Relaxed point defects in Cd2Si2As3P (C2)

Each is one defect in a periodic cell, named by the atoms that it adds and removes. Nearby atoms may have rearranged, and its site needn't be the most stable one. Unless it was free, the lattice is the bulk crystal's, which may come from another functional.

B in place of one Si atom (As18BCd12P6Si11, charge -1), loosely relaxed in r2SCAN:
48
Lattice="-3.3857 8.8219 -5.1614 3.3857 8.8219 5.1614 5.4699 0 -10.3229" pbc="T T T"
As 3.129 10.493 -11.996
As 3.193 4.477 -11.797
Cd 1.276 8.863 -11.059
As 5.429 7.717 -10.347
As 5.526 1.905 -10.133
Cd 3.595 11.716 -9.707
Cd 3.669 5.831 -9.563
As 1.641 7.405 -8.854
B 5.914 3.044 -8.355
Si 5.935 8.911 -8.365
Si 5.939 14.781 -8.367
P 4.29 4.061 -7.8
P 4.089 10.075 -7.76
P 4.1 15.937 -7.741
Si 2.373 3.017 -7.155
Si 2.263 8.899 -7.124
Si 2.256 14.783 -7.121
As 0.539 4.465 -6.676
As 6.589 7.419 -6.642
As 0.439 10.327 -6.649
Cd 4.601 5.811 -5.925
Cd 4.568 11.761 -5.856
Cd -1.631 8.849 -5.845
As 2.745 1.772 -5.164
As 2.766 7.65 -5.172
As 2.69 13.533 -5.156
Cd 0.894 5.877 -4.458
Cd 7.087 8.861 -4.467
Cd 0.781 11.785 -4.446
As 5.009 4.459 -3.673
As -1.112 7.416 -3.672
As 5.028 10.332 -3.674
Si 3.202 3.015 -3.198
Si 3.202 8.902 -3.204
Si 3.207 14.785 -3.208
P 1.363 4.174 -2.57
P 1.371 10.078 -2.584
P 1.339 15.902 -2.573
Si -0.526 8.986 -1.985
Si -0.521 14.717 -1.992
Si -0.451 3.017 -1.857
As 3.815 7.389 -1.485
Cd 1.909 11.759 -0.679
Cd 1.807 5.849 -0.631
As 0.007 13.523 -0.003
Cd 4.272 8.803 0.706
As 2.075 4.345 1.531
As 2.296 10.358 1.555

B in place of one Si atom (As18BCd12P6Si11, charge +1), loosely relaxed in r2SCAN:
48
Lattice="-3.3857 8.8219 -5.1614 3.3857 8.8219 5.1614 5.4699 0 -10.3229" pbc="T T T"
As 3.181 10.469 -11.887
As 3.16 4.564 -11.761
Cd 1.269 8.858 -11.046
As 5.184 2.174 -9.89
Cd 3.719 5.943 -9.555
Cd 3.652 11.744 -9.649
As 1.654 7.412 -8.854
Si 5.92 14.816 -8.356
P 4.305 3.727 -8.269
Si 5.938 8.943 -8.35
B 6.165 3.043 -8.183
P 4.076 10.069 -7.736
P 4.086 15.939 -7.715
Si 2.358 2.899 -7.224
Si 2.213 8.926 -7.13
Si 2.238 14.78 -7.146
As 0.597 4.438 -6.736
As 6.643 7.41 -6.678
As 0.386 10.398 -6.657
Cd -1.381 8.592 -5.943
Cd 4.592 11.759 -5.879
Cd 4.627 6.133 -5.685
As 2.737 1.759 -5.19
As 2.598 7.692 -5.155
As 2.718 13.501 -5.21
Cd 0.794 5.834 -4.478
Cd 7.045 8.766 -4.446
Cd 0.863 11.772 -4.426
As 4.996 4.44 -3.722
As 4.987 10.255 -3.736
As -1.143 7.469 -3.628
As -1.198 13.162 -3.59
Si 3.246 14.741 -3.272
Si 3.146 3.043 -3.246
Si 3.158 8.884 -3.186
P 1.36 15.849 -2.664
P 1.345 4.218 -2.546
P 1.389 10.111 -2.538
Si -0.455 14.686 -1.963
Si -0.478 9.007 -1.932
Si -0.5 3.127 -1.842
As 3.808 7.379 -1.488
Cd 1.857 5.828 -0.591
Cd 1.972 11.769 -0.638
As 0.053 7.728 -0.003
As 0.06 13.528 0.03
Cd 4.239 8.817 0.684
As 2.308 10.386 1.625

B in place of one Si atom (As36BCd24P12Si23, atomic moments summing to 0.5 μB), relaxed in r2SCAN:
96
Lattice="-12.2413 5.8813 0.0001 0.6508 -8.8219 10.3229 6.7714 5.8813 10.3228" pbc="T T T"
As -3.833 1.537 1.481
As -9.986 4.492 1.488
Si -3.099 3.017 3.173
Si -9.379 6.037 3.182
As 1.068 1.69 3.5
As -4.931 4.459 3.65
Cd -0.806 0.062 4.427
Cd -7.003 3.002 4.431
As -8.896 4.751 5.13
As -2.721 1.767 5.153
Cd 1.486 2.907 5.799
Cd -4.601 0.005 5.862
Cd -10.721 2.936 5.878
Cd -4.594 5.877 5.86
As -0.467 -1.387 6.635
As -6.596 1.557 6.63
As -0.472 4.478 6.641
As -6.589 7.413 6.653
Si -2.259 -2.853 7.117
Si -8.383 0.083 7.117
Si -2.265 3.02 7.111
Si -8.398 5.958 7.112
P -4.102 -1.689 7.743
P 2.012 1.26 7.725
P -4.104 4.179 7.745
P -10.212 1.246 7.763
Si -5.944 -2.855 8.382
Si 0.19 0.078 8.373
Si -5.944 3.016 8.373
Si 0.183 5.955 8.369
Si -5.932 8.896 8.38
Si 0.212 -5.804 8.462
As -1.596 -4.327 8.849
As -7.749 -1.403 8.839
As -1.615 1.532 8.832
As -7.76 4.454 8.834
As -1.611 7.415 8.84
As 4.521 4.479 8.856
Cd -3.605 -5.863 9.608
Cd -9.815 -2.871 9.645
Cd -3.623 0.008 9.624
Cd 2.508 2.949 9.61
Cd -3.618 5.885 9.612
Cd 2.515 -2.988 9.698
As -5.468 -4.105 10.331
As 0.652 -1.176 10.33
As -5.504 1.753 10.329
As 0.645 4.706 10.326
As -5.479 7.64 10.335
As 0.688 -6.918 10.507
Cd -7.416 0.028 11.05
Cd -1.221 2.939 11.034
Cd -7.338 5.857 11.041
Cd 4.978 5.926 11.023
Cd -1.218 8.836 11.038
Cd -1.172 -2.988 11.097
As -3.172 -1.412 11.813
As 2.926 1.541 11.816
As -3.216 4.475 11.819
As 2.736 -4.491 11.868
B 1.084 -5.791 12.283
Si -4.985 -2.858 12.285
Si 1.125 0.078 12.282
Si -5.015 3.008 12.281
Si 1.131 5.97 12.269
Si -4.997 8.899 12.285
P -0.536 -4.758 12.843
P -6.832 -1.69 12.893
P -0.71 1.246 12.91
P -6.877 4.133 12.907
P 5.422 4.202 12.907
P -0.708 7.13 12.911
Si 3.512 -2.943 13.506
Si -2.544 0.071 13.545
Si 3.583 3.029 13.541
Si -2.547 5.958 13.538
As 1.769 -1.421 13.994
As -4.35 1.523 14
As 1.774 4.476 13.989
As -4.364 7.392 14.004
Cd -0.227 -2.997 14.705
Cd -6.37 0.002 14.774
Cd 5.873 -0.041 14.783
Cd -0.234 2.948 14.781
As 4.016 -4.122 15.501
As -2.057 -1.191 15.486
As 4.042 1.767 15.49
As -2.095 4.707 15.492
Cd 2.172 -0.007 16.187
Cd -3.965 2.938 16.201
As 6.311 -1.388 17.031
As 0.185 1.538 16.982
Si 4.514 -2.863 17.449
Si -1.614 0.079 17.444
P 2.675 -1.699 18.071
P -3.444 1.254 18.089
